Relaxed structures from a DFT study of the Si adatom on Ca-terminated CrB-type CaSi(010)

They can include metastable forms and reference structures, such as a clean host or a free molecule. Learned potentials proposed many of the starting structures, and made any amorphous part.

A slab (Ca32Si33), relaxed in r2SCAN with the first 16 atoms held:
65
Lattice="7.802 -9.0873 0 7.802 9.0873 0 0 0 23" pbc="T T F"
Ca 6.827 -6.815 6.5
Ca 2.926 -2.272 6.5
Ca 6.827 -2.272 6.5
Ca 10.728 -2.272 6.5
Ca 2.926 2.272 6.5
Ca 6.827 2.272 6.5
Ca 10.728 2.272 6.5
Ca 6.827 6.815 6.5
Si 4.876 -4.544 7.246
Si 8.777 -4.544 7.246
Si 0.975 0 7.246
Si 4.876 0 7.246
Si 8.777 0 7.246
Si 12.678 0 7.246
Si 4.876 4.544 7.246
Si 8.777 4.544 7.246
Si 6.825 -4.541 8.705
Si 10.728 -4.54 8.699
Si 2.926 -0.003 8.699
Si 6.828 -0.002 8.705
Si 10.728 -0.003 8.707
Si 14.627 -0.002 8.705
Si 6.828 4.546 8.705
Si 10.728 4.546 8.707
Ca 8.771 -6.815 9.432
Ca 4.883 2.272 9.432
Ca 4.882 -2.273 9.456
Ca 8.771 -2.271 9.456
Ca 12.684 -2.271 9.456
Ca 8.774 2.272 9.45
Ca 12.682 2.272 9.45
Ca 8.771 6.814 9.456
Ca 10.727 -4.507 11.814
Ca 2.925 -0.036 11.814
Ca 10.727 -0.016 11.843
Ca 10.728 4.56 11.843
Ca 6.835 -4.53 11.863
Ca 6.818 -0.012 11.863
Ca 14.637 -0.013 11.863
Ca 6.818 4.557 11.863
Si 8.745 -6.815 12.498
Si 4.907 2.272 12.497
Si 4.886 -2.265 12.616
Si 8.767 -2.277 12.616
Si 12.688 -2.277 12.617
Si 8.787 2.272 12.566
Si 12.668 2.272 12.566
Si 8.767 6.822 12.617
Si 2.926 2.271 13.852
Si 6.818 -6.815 14.023
Si 6.835 2.272 14.023
Si 6.826 -2.272 14.112
Si 10.727 -2.308 14.074
Si 2.926 -2.236 14.074
Si 10.727 2.272 14.064
Si 6.827 6.816 14.112
Ca 4.882 -4.544 14.748
Ca 8.771 0 14.748
Ca 12.684 0.001 14.748
Ca 8.771 4.543 14.748
Ca 8.851 -4.665 14.934
Ca 1.049 0.121 14.934
Ca 4.802 0.121 14.935
Ca 4.802 4.423 14.935
Si 2.925 2.273 16.151

A slab (Ca32Si33), relaxed in r2SCAN with the first 16 atoms held:
65
Lattice="7.802 -9.0873 0 7.802 9.0873 0 0 0 23" pbc="T T F"
Ca 6.827 -6.815 6.5
Ca 2.926 -2.272 6.5
Ca 6.827 -2.272 6.5
Ca 10.728 -2.272 6.5
Ca 2.926 2.272 6.5
Ca 6.827 2.272 6.5
Ca 10.728 2.272 6.5
Ca 6.827 6.815 6.5
Si 4.876 -4.544 7.246
Si 8.777 -4.544 7.246
Si 0.975 0 7.246
Si 4.876 0 7.246
Si 8.777 0 7.246
Si 12.678 0 7.246
Si 4.876 4.544 7.246
Si 8.777 4.544 7.246
Si 10.728 -4.557 8.705
Si 6.827 -4.544 8.711
Si 2.926 0 8.723
Si 6.827 0 8.705
Si 10.728 0 8.695
Si 14.629 0 8.705
Si 6.827 4.544 8.711
Si 10.728 4.557 8.705
Ca 8.784 -2.282 9.432
Ca 12.672 -2.282 9.432
Ca 8.784 2.283 9.432
Ca 12.672 2.283 9.432
Ca 8.781 -6.827 9.465
Ca 4.873 -2.26 9.465
Ca 4.873 2.26 9.465
Ca 8.781 6.827 9.464
Ca 10.729 -4.607 11.825
Ca 6.829 -4.543 11.836
Ca 6.851 0.001 11.803
Ca 10.729 0.001 11.765
Ca 14.608 0.001 11.803
Ca 6.828 4.545 11.836
Ca 10.729 4.61 11.826
Ca 2.928 0.001 11.954
Si 8.815 -2.302 12.515
Si 12.643 -2.302 12.515
Si 8.816 2.305 12.514
Si 12.643 2.305 12.515
Si 8.789 -6.847 12.681
Si 4.87 -2.238 12.679
Si 4.869 2.24 12.681
Si 8.787 6.85 12.679
Si 6.719 -6.761 14.027
Si 6.938 -2.323 14.027
Si 10.729 -2.33 14.013
Si 6.938 2.327 14.028
Si 10.729 2.332 14.013
Si 6.719 6.764 14.027
Si 2.928 -2.06 14.314
Si 2.928 2.061 14.317
Ca 8.873 0.001 14.66
Ca 12.585 0.001 14.66
Ca 8.789 -4.606 14.761
Ca 4.868 -4.479 14.761
Ca 0.479 0.002 14.808
Ca 5.376 0.002 14.807
Ca 4.868 4.481 14.761
Ca 8.789 4.609 14.76
Si 2.928 -0.012 15.875
